Relaxed crystal structures

CdFeF4 (I41md), relaxed in r2SCAN+U:
{"group": "I4_1md", "cell": {"a": 6.933, "c": 6.84}, "sites": [["Fe", "4a", 0, 0, 0], ["Cd", "4a", 0, 0, 0.5013], ["F", "8b", 0, 0.296, 0.0103], ["F", "8b", 0, 0.3108, 0.4867]]}

CdFeF4 (I41), relaxed in r2SCAN+U:
{"group": "I4_1", "cell": {"a": 5.285, "c": 10.743}, "sites": [["Cd", "4a", 0, 0, 0], ["Fe", "4a", 0, 0, 0.4793], ["F", "8b", 0.2004, 0.2836, 0.4065], ["F", "8b", 0.2162, 0.7837, 0.5989]]}
